Relaxed structures from a DFT study of an O vacancy holding one H in amorphous InGaZnO4 (cooled at 270 K/ps)

They can include metastable forms and reference structures, such as a clean host or a free molecule. Learned potentials proposed many of the starting structures, and made any amorphous part.

A periodic cell (Ga24HIn24O95Zn24, charge +1), relaxed in r2SCAN:
168
Lattice="12.9558 0 0 0 12.9558 0 0 0 12.9558" pbc="T T T"
O 4.491 4.427 0.169
Zn 4.592 11.954 0.344
Ga 10.077 5.111 0.411
O 9.384 6.798 0.38
O 10.563 1.413 0.635
Zn 4.444 2.191 0.655
Zn 7.515 3.464 0.75
Ga 1.94 10.808 0.842
Ga 5.228 6.021 0.938
O 6.018 10.646 0.947
O 7.883 12.852 1.097
Zn 12.302 0.124 1.248
O 2.534 1.512 1.233
O 11.671 4.553 1.183
O 3.672 6.982 1.338
O 9.261 3.807 1.398
In 0.326 5.817 1.379
O 9.768 9.759 1.392
O 12.181 7.763 1.458
O 0.454 11.438 1.614
O 4.897 0.349 1.675
O 1.806 4.268 1.693
Zn 9.865 7.876 1.83
O 6.113 2.649 1.851
Ga 10.858 2.856 1.861
In 11.778 10.237 2.003
O 3.269 10.348 2.014
Zn 9.068 11.531 2.041
O 12.551 1.897 2.101
Ga 1.28 2.528 2.134
Ga 6.597 0.815 2.185
O 10.868 12.144 2.435
O 6.114 5.459 2.452
Zn 3.777 8.447 2.542
O 5.734 8.57 2.825
Ga 6.13 10.341 2.798
Zn 3.35 0.668 2.956
Ga 5.769 3.821 3.314
O 7.831 10.789 3.318
O 0.847 6.231 3.361
O 10.218 7.143 3.503
O 10.335 2.41 3.603
Zn 2.335 5.045 3.629
Zn 6.362 6.989 3.65
Zn 10.851 0.563 3.724
In 12.251 7.473 3.826
O 12.435 9.529 3.827
O 7.247 0.631 3.876
O 1.779 2.133 3.888
Ga 3.253 10.817 3.851
O 5.044 11.361 3.915
O 4.135 4.215 4.101
O 2.28 12.322 4.083
O 4.512 1.562 4.326
O 7.206 3.451 4.419
O 3.161 9.049 4.356
H 4.88 6.846 4.773
Ga 8.101 1.854 5.009
Ga 3.188 2.727 5.02
O 7.576 6.652 5.016
Ga 8.368 11.264 4.978
O 9.459 12.811 5.145
Zn 11.156 3.073 5.197
In 9.337 7.716 5.313
In 5.547 12.953 5.274
In 1.151 0.532 5.404
O 12.023 0.887 5.421
O 9.386 9.83 5.524
O 2.202 4.415 5.563
Ga 4.231 8.139 5.551
In 8.181 4.747 5.69
Zn 12.354 9.68 5.706
O 11.528 7.764 5.884
O 9.355 2.826 6.072
O 7.071 11.602 6.243
O 12.1 4.307 6.275
Zn 3.842 5.329 6.285
O 2.514 1.7 6.436
O 9.767 5.868 6.45
O 5.437 9.233 6.39
Ga 10.828 12.812 6.416
O 6.893 1.409 6.462
O 3.147 7.087 6.588
O 11.458 11.146 6.816
O 4.283 12.322 6.824
Ga 0.905 4.508 6.871
Ga 11.564 6.155 6.924
O 0.872 9.52 6.946
O 0.399 6.235 7.414
O 8.467 8.168 7.485
O 0.963 12.604 7.522
O 4.785 4.343 7.598
O 7.383 4.604 7.579
Ga 6.644 8.432 7.581
In 9.791 9.883 7.579
In 1.69 7.871 7.81
In 7.763 12.801 7.75
O 9.839 0.551 7.866
Zn 10.317 2.514 7.923
In 4.756 10.667 7.929
In 6.232 2.699 7.988
In 3.011 0.522 8.121
O 5.583 7.055 8.132
Zn 8.824 6.177 8.229
O 1.732 3.744 8.291
In 0.039 10.695 8.407
O 12.148 2.164 8.667
O 10.743 6.435 8.819
O 3.349 9.332 8.777
O 11.356 9.322 8.786
Ga 0.056 0.592 8.863
O 4.361 1.982 8.921
Ga 6.232 5.439 8.861
O 8.803 11.194 8.934
O 6.348 9.677 8.952
O 9.664 3.828 9.118
O 7.022 0.975 9.268
In 3.553 3.979 9.272
O 3.984 12.052 9.539
O 11.923 12.229 9.629
O 2.153 7.074 9.692
In 4.251 7.631 9.712
O 1.603 1.051 9.829
O 7.678 6.295 9.772
O 6.453 3.647 9.89
Ga 10.971 7.961 9.905
In 0.705 3.091 10.004
Ga 10.864 4.929 9.968
In 9.918 12.716 9.957
Zn 7.891 9.769 10.083
O 12.63 4.852 10.194
O 4.745 5.605 10.153
O 0.986 10.509 10.246
In 5.249 0.721 10.455
Ga 0.986 6.068 10.692
In 2.994 10.494 10.662
In 8.394 3.353 10.78
O 9.41 8.416 10.8
O 2.246 4.448 10.881
O 12.42 7.391 10.862
O 10.073 1.563 10.986
Zn 12.663 11.398 11.397
Zn 5.575 4.431 11.51
O 9.925 4.835 11.534
O 4.183 8.841 11.515
O 3.957 1.717 11.803
In 8.024 6.702 11.755
O 5.838 12.246 11.79
O 9.05 12.118 11.859
Zn 11.788 1.728 12
O 0.531 2.611 12.036
O 7.613 9.835 11.996
In 1.949 0.95 12.093
O 12.928 0.067 12.328
O 7.674 2.041 12.274
O 7.333 4.732 12.258
Zn 9.675 9.715 12.349
O 11.615 10.131 12.433
In 12.822 8.442 12.529
O 2.814 11.829 12.46
Ga 9.068 0.917 12.634
O 1.376 6.416 12.557
Ga 7.309 11.592 12.605
Zn 2.943 7.801 12.718
Zn 5.87 9.046 12.732
Zn 2.559 4.48 12.777
O 6.197 7.172 12.792
O 1.705 9.281 12.8

A periodic cell (Ga24HIn24O95Zn24, charge +1), relaxed in HSE06:
168
Lattice="12.9558 0 0 0 12.9558 0 0 0 12.9558" pbc="T T T"
O 4.478 4.443 0.173
Zn 4.583 11.979 0.34
Ga 10.073 5.116 0.414
O 9.367 6.794 0.4
O 10.574 1.406 0.62
Zn 4.437 2.18 0.654
Zn 7.532 3.461 0.739
Ga 1.921 10.766 0.826
Ga 5.232 6.039 0.92
O 6.005 10.663 0.95
O 7.878 12.874 1.091
Zn 12.279 0.111 1.225
O 2.538 1.5 1.219
O 11.674 4.567 1.168
O 3.697 7.015 1.322
O 9.279 3.798 1.387
In 0.321 5.824 1.367
O 9.915 9.822 1.374
O 12.175 7.763 1.459
O 0.359 11.339 1.493
O 4.908 0.364 1.678
O 1.789 4.259 1.708
Ga 10.888 2.859 1.833
Zn 9.967 7.903 1.777
O 6.123 2.663 1.855
O 3.222 10.332 2.027
Zn 9.089 11.579 2.025
O 12.57 1.884 2.056
Ga 1.289 2.511 2.118
Ga 6.603 0.832 2.193
In 11.773 10.283 2.276
O 6.093 5.481 2.446
O 10.882 12.183 2.5
Zn 3.798 8.45 2.556
O 5.752 8.592 2.845
Ga 6.147 10.358 2.794
Zn 3.345 0.656 2.958
Ga 5.767 3.85 3.304
O 0.823 6.218 3.347
O 7.856 10.804 3.301
O 10.242 7.238 3.506
O 10.406 2.47 3.587
Zn 2.294 4.991 3.614
Zn 6.387 7 3.641
Zn 10.854 0.622 3.779
O 7.258 0.662 3.882
O 1.792 2.109 3.869
In 12.262 7.435 3.871
O 12.566 9.475 3.93
Ga 3.252 10.805 3.855
O 5.04 11.363 3.905
O 4.139 4.198 4.126
O 2.252 12.294 4.066
O 4.505 1.524 4.337
O 7.179 3.503 4.438
O 3.179 9.045 4.374
H 4.886 6.837 4.785
Ga 8.021 1.909 5.032
Ga 3.187 2.699 5.01
O 7.599 6.649 5.009
Ga 8.389 11.252 4.974
O 9.499 12.76 5.147
Zn 11.106 3.169 5.194
In 9.341 7.709 5.32
In 5.548 12.933 5.278
In 1.162 0.507 5.405
O 12.051 0.83 5.44
O 2.177 4.398 5.541
O 9.374 9.805 5.549
Ga 4.233 8.132 5.569
In 8.155 4.766 5.745
Zn 12.38 9.612 5.804
O 11.524 7.737 5.902
O 9.326 2.836 6.055
Zn 3.843 5.3 6.228
O 7.09 11.62 6.223
O 12.082 4.353 6.284
O 2.513 1.681 6.422
O 5.429 9.227 6.41
Ga 10.844 12.773 6.422
O 6.86 1.409 6.467
O 9.745 5.887 6.494
O 3.178 7.067 6.618
O 11.465 11.109 6.839
O 4.284 12.304 6.821
Ga 0.895 4.521 6.859
Ga 11.554 6.164 6.981
O 0.908 9.493 7.014
O 0.406 6.243 7.417
O 8.454 8.183 7.516
O 0.988 12.585 7.505
O 4.764 4.353 7.596
O 7.342 4.545 7.593
Ga 6.637 8.467 7.607
In 9.802 9.866 7.597
In 7.77 12.801 7.738
In 1.717 7.837 7.835
O 9.838 0.535 7.854
In 4.739 10.663 7.934
Zn 10.318 2.487 7.961
In 6.192 2.683 7.996
In 3.012 0.512 8.105
O 5.629 7.085 8.217
O 1.72 3.746 8.265
Zn 8.835 6.266 8.271
In 0.047 10.679 8.431
O 12.173 2.16 8.633
Ga 0.082 0.595 8.823
O 3.38 9.312 8.797
O 11.366 9.284 8.782
O 4.33 1.981 8.911
Ga 6.219 5.418 8.861
O 10.758 6.456 8.855
O 6.366 9.748 8.934
O 8.826 11.196 8.923
O 9.68 3.812 9.148
O 6.96 0.944 9.224
In 3.532 3.981 9.244
O 3.979 12.048 9.529
O 11.946 12.238 9.574
O 2.129 7.088 9.734
In 4.233 7.613 9.743
O 1.61 1.054 9.803
O 7.707 6.151 9.808
O 6.399 3.618 9.901
In 9.952 12.683 9.942
In 0.71 3.09 9.978
Ga 10.863 4.939 9.985
Ga 10.973 7.994 9.98
O 4.726 5.598 10.142
Zn 7.887 9.797 10.088
O 12.627 4.838 10.193
O 1.035 10.552 10.229
In 5.225 0.709 10.431
Ga 0.961 6.063 10.72
In 3.017 10.496 10.654
In 8.343 3.468 10.76
O 2.247 4.429 10.849
O 9.332 8.368 10.773
O 10.144 1.508 10.955
O 12.383 7.344 10.958
Zn 12.673 11.421 11.352
Zn 5.548 4.442 11.51
O 9.913 4.859 11.541
O 4.167 8.845 11.523
O 3.958 1.679 11.804
In 8.025 6.713 11.762
O 9.024 12.146 11.84
O 5.825 12.268 11.787
Zn 11.821 1.704 11.979
O 0.554 2.594 11.999
O 7.615 9.882 12.01
O 11.497 10.045 11.972
In 1.956 0.948 12.073
O 7.736 2.091 12.228
O 0.002 0.054 12.321
O 7.302 4.758 12.277
Zn 9.631 9.78 12.316
O 2.807 11.799 12.471
Ga 9.108 0.953 12.562
O 1.415 6.334 12.574
In 12.722 8.526 12.559
Ga 7.295 11.642 12.606
Zn 2.898 7.791 12.715
Zn 5.864 9.067 12.731
Zn 2.554 4.507 12.761
O 6.208 7.195 12.78
O 1.644 9.243 12.802

A periodic cell (Ga24HIn24O95Zn24, charge -1), relaxed in r2SCAN:
168
Lattice="12.9558 0 0 0 12.9558 0 0 0 12.9558" pbc="T T T"
O 4.552 4.403 0.188
Zn 4.623 11.959 0.293
Ga 10.085 5.152 0.412
O 9.413 6.854 0.378
O 10.569 1.41 0.632
Zn 4.446 2.227 0.658
Zn 7.535 3.441 0.77
Ga 1.965 10.761 0.843
O 6.008 10.624 0.933
Ga 5.297 6.019 0.969
O 11.687 4.509 1.065
O 7.881 12.848 1.088
Zn 12.365 0.11 1.247
O 2.534 1.524 1.227
O 3.789 7.053 1.162
O 9.701 9.798 1.348
O 9.279 3.835 1.396
In 0.338 5.75 1.472
O 12.324 7.7 1.497
O 4.905 0.358 1.616
O 1.786 4.268 1.557
O 0.468 11.398 1.605
Ga 10.895 2.873 1.824
O 6.134 2.651 1.891
Zn 9.347 7.996 1.867
In 11.754 10.215 1.923
O 3.219 10.207 2.044
O 12.594 1.886 2.082
Ga 1.312 2.589 2.144
Zn 9.059 11.563 2.061
Ga 6.582 0.804 2.191
O 10.88 12.139 2.417
O 6.034 5.466 2.57
Zn 3.693 8.26 2.68
O 5.718 8.507 2.817
Ga 6.091 10.284 2.787
Zn 3.329 0.64 2.906
H 2.772 6.759 3.349
O 7.811 10.751 3.296
Ga 5.892 3.79 3.413
O 9.855 7.245 3.472
O 10.415 2.429 3.582
O 0.115 5.794 3.586
Zn 10.962 0.587 3.677
In 11.903 7.452 3.712
O 12.281 9.481 3.774
Ga 3.248 10.796 3.846
O 7.25 0.571 3.868
O 1.817 2.163 3.883
Zn 6.024 6.929 3.935
O 5.035 11.368 3.87
O 2.256 12.306 4.034
O 4.483 1.498 4.248
Zn 1.952 5.76 4.207
O 7.458 3.362 4.305
O 3.167 9.105 4.497
O 4.548 4.107 4.626
Ga 8.329 11.291 4.946
Ga 8.214 1.751 5.007
Ga 3.241 2.769 4.997
O 7.435 6.561 5.148
O 9.448 12.856 5.116
Zn 11.207 3.113 5.173
In 5.535 0.002 5.251
In 1.203 0.556 5.377
O 12.061 0.86 5.389
In 9.158 7.715 5.381
Ga 4.389 8.093 5.479
O 9.304 9.849 5.534
O 2.213 4.449 5.568
In 8.202 4.668 5.694
Zn 12.348 9.602 5.657
O 11.393 7.774 5.847
O 9.444 2.768 6.09
Zn 4.121 5.311 6.159
O 7.053 11.629 6.226
O 6.923 1.421 6.441
O 2.554 1.73 6.419
O 12.096 4.257 6.388
O 9.763 5.831 6.424
O 5.482 9.261 6.431
Ga 10.843 12.813 6.382
O 3.235 7.014 6.462
O 11.462 11.136 6.761
O 4.285 12.338 6.819
Ga 0.931 4.51 6.89
Ga 11.568 6.161 6.872
O 0.854 9.474 6.897
O 0.429 6.282 7.285
O 8.477 8.161 7.514
O 0.979 12.607 7.506
O 7.426 4.541 7.596
Ga 6.651 8.423 7.614
In 9.797 9.899 7.557
O 4.841 4.373 7.692
In 1.808 7.856 7.709
In 7.773 12.806 7.737
O 9.861 0.528 7.852
Zn 10.377 2.52 7.899
In 4.761 10.668 7.92
In 6.244 2.683 7.999
In 3.022 0.538 8.111
O 5.595 7.036 8.136
Zn 8.845 6.103 8.214
O 1.75 3.745 8.308
In 0.056 10.681 8.347
O 12.167 2.127 8.695
O 3.344 9.314 8.74
O 10.769 6.434 8.779
O 11.357 9.347 8.769
Ga 0.077 0.555 8.882
O 4.366 1.986 8.929
Ga 6.234 5.409 8.857
O 8.792 11.188 8.927
O 6.329 9.643 9.002
O 9.712 3.813 9.134
O 7.027 0.965 9.261
In 3.565 4.008 9.296
O 3.996 12.043 9.533
O 2.194 7.022 9.619
O 11.924 12.197 9.624
O 7.699 6.263 9.747
In 4.283 7.634 9.708
O 1.628 1.031 9.827
O 6.481 3.624 9.917
Ga 10.995 7.963 9.861
In 9.924 12.706 9.943
In 0.716 3.078 10.001
Ga 10.895 4.947 9.959
Zn 7.894 9.763 10.084
O 12.661 4.86 10.159
O 4.783 5.618 10.203
O 1.006 10.548 10.181
In 5.255 0.715 10.451
Ga 1.017 6.076 10.675
In 2.996 10.49 10.652
In 8.424 3.351 10.788
O 12.454 7.413 10.804
O 9.437 8.405 10.768
O 2.257 4.449 10.899
O 10.066 1.551 10.983
Zn 12.68 11.332 11.39
Zn 5.621 4.427 11.527
O 9.927 4.928 11.515
O 4.231 8.869 11.473
In 8.075 6.683 11.72
O 3.967 1.693 11.809
O 5.884 12.228 11.758
O 9.075 12.099 11.859
Zn 11.785 1.678 11.983
O 0.512 2.561 11.999
O 7.637 9.809 12
In 1.955 0.939 12.103
O 12.93 0.016 12.315
O 7.692 2.037 12.284
O 7.384 4.718 12.275
Zn 9.701 9.689 12.313
O 1.35 6.461 12.542
In 12.865 8.337 12.55
O 11.655 10.058 12.477
O 2.831 11.824 12.476
Ga 9.073 0.898 12.638
Ga 7.331 11.56 12.609
Zn 2.953 7.841 12.651
Zn 5.872 9.003 12.745
O 1.711 9.324 12.67
Zn 2.615 4.534 12.779
O 6.309 7.154 12.82

A periodic cell (Ga24HIn24O95Zn24, charge -1), relaxed in HSE06:
168
Lattice="12.9558 0 0 0 12.9558 0 0 0 12.9558" pbc="T T T"
O 4.543 4.415 0.188
Zn 4.625 11.977 0.298
Ga 10.079 5.148 0.409
O 9.395 6.842 0.384
O 10.583 1.411 0.616
Zn 4.446 2.214 0.66
Zn 7.552 3.437 0.762
O 6.015 10.646 0.933
Ga 1.969 10.748 0.851
O 11.686 4.502 1.031
Ga 5.303 6.029 0.975
O 7.885 12.867 1.078
O 2.544 1.514 1.221
O 3.811 7.074 1.168
Zn 12.384 0.101 1.251
O 9.29 3.833 1.398
O 9.719 9.803 1.358
O 1.768 4.258 1.546
In 0.323 5.731 1.461
O 12.334 7.676 1.49
O 4.917 0.367 1.629
O 0.463 11.372 1.602
Ga 10.912 2.869 1.802
O 6.153 2.651 1.893
Zn 9.339 7.994 1.863
In 11.747 10.228 1.95
O 3.228 10.223 2.049
O 12.612 1.885 2.05
Ga 1.326 2.577 2.135
Zn 9.066 11.583 2.052
Ga 6.595 0.809 2.198
O 10.889 12.149 2.419
O 6.04 5.469 2.563
Zn 3.747 8.27 2.701
O 5.769 8.514 2.796
Ga 6.106 10.284 2.787
Zn 3.331 0.627 2.92
H 2.662 6.787 3.286
O 7.82 10.786 3.297
Ga 5.903 3.808 3.4
O 9.89 7.286 3.469
O 10.461 2.445 3.564
O 0.073 5.764 3.563
Zn 10.959 0.596 3.695
In 11.924 7.449 3.699
O 12.291 9.47 3.775
O 7.255 0.599 3.879
O 1.828 2.138 3.87
Ga 3.26 10.777 3.857
O 5.044 11.359 3.876
Zn 5.972 6.912 3.99
O 2.259 12.28 4.05
Zn 1.93 5.715 4.152
O 4.471 1.453 4.285
O 7.447 3.39 4.331
O 3.174 9.094 4.507
O 4.531 4.071 4.589
Ga 8.177 1.782 5.03
Ga 3.237 2.748 4.994
Ga 8.347 11.288 4.951
Zn 11.183 3.178 5.148
O 7.503 6.555 5.097
O 9.469 12.834 5.112
In 5.543 12.935 5.256
In 1.211 0.531 5.374
O 12.085 0.791 5.385
In 9.179 7.712 5.37
O 2.21 4.449 5.545
Ga 4.373 8.033 5.494
O 9.29 9.836 5.559
In 8.193 4.691 5.715
Zn 12.345 9.587 5.666
O 11.398 7.759 5.838
O 9.445 2.773 6.079
Zn 4.157 5.345 6.097
O 7.077 11.651 6.223
O 2.531 1.719 6.415
O 12.102 4.284 6.365
O 9.762 5.837 6.448
Ga 10.848 12.787 6.379
O 6.918 1.431 6.458
O 5.433 9.258 6.455
O 3.231 7.016 6.572
O 11.451 11.112 6.78
O 4.306 12.347 6.841
Ga 0.936 4.534 6.867
Ga 11.563 6.162 6.877
O 0.833 9.46 6.932
O 0.412 6.283 7.306
O 8.46 8.17 7.523
O 0.989 12.584 7.507
O 7.416 4.538 7.601
Ga 6.637 8.475 7.618
In 9.794 9.884 7.57
O 4.842 4.394 7.672
In 1.78 7.849 7.731
In 7.773 12.812 7.74
O 9.861 0.514 7.841
Zn 10.374 2.501 7.909
In 4.726 10.662 7.918
In 6.22 2.69 8.001
In 3.022 0.541 8.101
Zn 8.835 6.168 8.218
O 5.645 7.085 8.232
O 1.738 3.763 8.289
In 0.046 10.671 8.364
O 12.185 2.113 8.67
O 10.761 6.434 8.802
O 3.343 9.32 8.772
O 11.342 9.338 8.789
Ga 0.096 0.548 8.868
O 4.344 2.002 8.919
Ga 6.232 5.41 8.861
O 8.818 11.202 8.918
O 6.36 9.747 8.958
O 6.968 0.949 9.231
O 9.722 3.778 9.163
In 3.549 4.027 9.252
O 3.972 12.044 9.533
O 2.153 7.05 9.649
O 11.947 12.193 9.617
In 4.237 7.619 9.711
O 1.637 1.036 9.804
O 7.728 6.184 9.783
O 6.456 3.623 9.912
Ga 10.982 7.96 9.889
In 9.957 12.685 9.929
In 0.719 3.079 9.974
Ga 10.884 4.944 9.965
Zn 7.879 9.818 10.096
O 12.649 4.845 10.172
O 4.754 5.609 10.182
O 1.014 10.537 10.181
In 5.224 0.7 10.428
Ga 1 6.063 10.689
In 2.995 10.486 10.652
In 8.39 3.423 10.777
O 12.421 7.393 10.846
O 9.42 8.41 10.78
O 2.255 4.448 10.871
O 10.122 1.497 10.962
Zn 12.7 11.32 11.401
Zn 5.6 4.451 11.523
O 9.915 4.932 11.517
O 4.216 8.862 11.467
In 8.066 6.688 11.733
O 3.97 1.664 11.809
O 9.067 12.103 11.844
O 5.883 12.26 11.76
Zn 11.817 1.65 11.979
O 0.538 2.539 11.955
O 7.631 9.837 12.005
In 1.968 0.935 12.09
O 7.753 2.069 12.25
O 0.016 0.001 12.323
O 7.362 4.729 12.282
Zn 9.698 9.704 12.32
O 1.353 6.439 12.547
O 11.656 10.051 12.473
O 2.834 11.801 12.476
Ga 9.109 0.909 12.589
In 12.855 8.338 12.565
Ga 7.322 11.587 12.611
Zn 2.943 7.84 12.668
O 1.693 9.309 12.692
Zn 2.611 4.547 12.765
O 6.305 7.16 12.804
Zn 5.87 9.012 12.761

A periodic cell (Ga24HIn24O95Zn24, charge +1), relaxed in r2SCAN:
168
Lattice="12.9558 0 0 0 12.9558 0 0 0 12.9558" pbc="T T T"
O 4.556 4.343 0.1
O 9.478 6.816 0.326
Ga 10.174 5.126 0.381
Zn 4.671 11.808 0.381
O 10.654 1.385 0.629
Zn 4.492 2.187 0.624
Zn 7.581 3.426 0.779
Ga 5.34 5.915 0.845
Ga 1.945 10.727 0.918
O 7.868 12.715 1.049
O 11.752 4.525 1.119
O 3.933 7.077 1.094
O 5.683 10.274 1.14
O 2.586 1.581 1.23
Zn 12.377 0.129 1.259
O 9.347 3.801 1.334
O 9.695 9.72 1.358
O 1.832 4.306 1.511
In 0.402 5.779 1.519
O 12.305 7.66 1.484
O 4.919 0.282 1.627
O 0.44 11.422 1.619
O 6.171 2.576 1.833
Ga 10.954 2.867 1.833
Zn 9.451 7.896 1.846
In 11.732 10.232 1.918
Ga 6.614 0.727 2.139
O 12.647 1.9 2.088
Ga 1.351 2.642 2.139
Zn 8.961 11.412 2.083
O 2.97 10.085 2.32
O 6.067 5.319 2.448
O 10.78 12.1 2.406
Zn 3.483 8.221 2.536
Zn 3.396 0.738 2.896
Ga 5.886 10.219 2.963
O 7.663 10.617 3.329
Ga 5.834 3.585 3.434
H 2.586 7.23 3.474
O 9.833 7.176 3.496
O 10.423 2.406 3.569
O 0.283 5.937 3.637
O 5.245 8.461 3.638
Zn 10.896 0.547 3.652
Zn 6.26 6.739 3.667
In 11.89 7.457 3.72
O 7.255 0.528 3.837
O 12.252 9.486 3.766
O 1.829 2.33 3.902
O 4.897 11.429 3.935
Ga 3.061 10.935 4.003
O 2.21 12.526 3.972
O 4.604 1.728 4.164
O 7.466 3.314 4.273
Zn 2 6.106 4.522
O 4.594 4.281 4.608
Ga 8.281 11.258 4.933
Ga 8.247 1.712 4.987
Ga 3.257 2.93 4.988
O 9.424 12.837 5.107
In 5.527 0.092 5.234
Zn 11.227 3.07 5.179
O 7.352 6.562 5.152
O 2.929 9.691 5.268
In 1.179 0.719 5.364
O 12.027 0.905 5.382
In 9.139 7.698 5.401
Ga 4.322 8.569 5.378
O 9.296 9.843 5.511
O 2.297 4.552 5.631
In 8.2 4.634 5.65
Zn 12.309 9.632 5.645
O 11.356 7.781 5.841
O 3.36 7.095 6.04
O 9.455 2.752 6.074
Zn 4.226 5.365 6.24
O 7.026 11.644 6.205
O 6.938 1.42 6.424
O 2.667 1.761 6.361
O 12.11 4.259 6.391
O 9.759 5.8 6.374
O 5.635 9.266 6.42
Ga 10.833 12.818 6.367
Ga 11.596 6.171 6.826
O 11.448 11.151 6.769
Ga 0.947 4.507 6.888
O 4.383 12.403 6.865
O 0.709 9.402 6.966
O 0.519 6.328 7.093
In 1.931 7.895 7.545
O 8.5 8.137 7.498
In 9.776 9.902 7.541
O 1.006 12.646 7.47
O 7.428 4.514 7.551
Ga 6.68 8.335 7.635
O 4.862 4.327 7.693
In 7.76 12.781 7.725
O 9.846 0.534 7.837
Zn 10.397 2.531 7.878
In 4.792 10.653 7.877
In 6.257 2.636 8.009
O 5.548 6.956 8.024
In 3.03 0.552 8.084
Zn 8.895 5.934 8.206
O 1.755 3.688 8.277
In 0.035 10.668 8.385
O 3.374 9.265 8.636
O 12.168 2.119 8.699
O 10.814 6.434 8.726
Ga 6.258 5.379 8.834
O 11.283 9.42 8.839
Ga 0.11 0.558 8.864
O 4.38 1.969 8.945
O 8.763 11.182 8.924
O 6.302 9.53 9.039
O 9.72 3.859 9.084
O 7.006 0.9 9.273
In 3.566 3.992 9.271
O 2.248 6.936 9.434
O 4.002 11.981 9.523
O 11.966 12.203 9.629
O 7.701 6.291 9.686
In 4.309 7.605 9.656
O 1.656 1.019 9.822
Ga 10.991 7.958 9.835
O 6.562 3.599 9.885
Ga 10.947 4.947 9.92
In 9.967 12.721 9.882
In 0.739 3.064 9.998
O 12.713 4.871 10.073
Zn 7.899 9.712 10.085
O 4.829 5.594 10.183
O 1.024 10.511 10.213
In 5.233 0.63 10.444
Ga 1.056 6.103 10.59
In 3.011 10.47 10.665
In 8.488 3.312 10.787
O 2.274 4.459 10.848
O 12.478 7.427 10.758
O 9.416 8.369 10.771
O 10.125 1.581 10.955
O 4.215 8.817 11.418
Zn 12.694 11.319 11.416
Zn 5.655 4.332 11.467
O 9.984 4.9 11.481
In 8.118 6.617 11.68
O 3.987 1.634 11.797
O 5.851 12.14 11.798
O 9.15 12.149 11.785
Zn 11.854 1.68 11.965
O 0.578 2.568 12.004
O 7.633 9.856 12.04
In 1.99 0.904 12.122
O 7.406 4.672 12.249
O 0.016 0.013 12.314
O 7.75 1.992 12.294
Zn 9.719 9.582 12.336
Ga 7.448 11.652 12.432
O 1.385 6.477 12.47
In 12.877 8.31 12.539
O 11.661 10.033 12.493
Ga 9.179 0.918 12.611
Zn 2.958 7.775 12.595
O 2.862 11.753 12.56
Zn 2.591 4.459 12.716
Zn 5.872 8.952 12.696
O 6.404 7.128 12.831
O 1.731 9.273 12.768
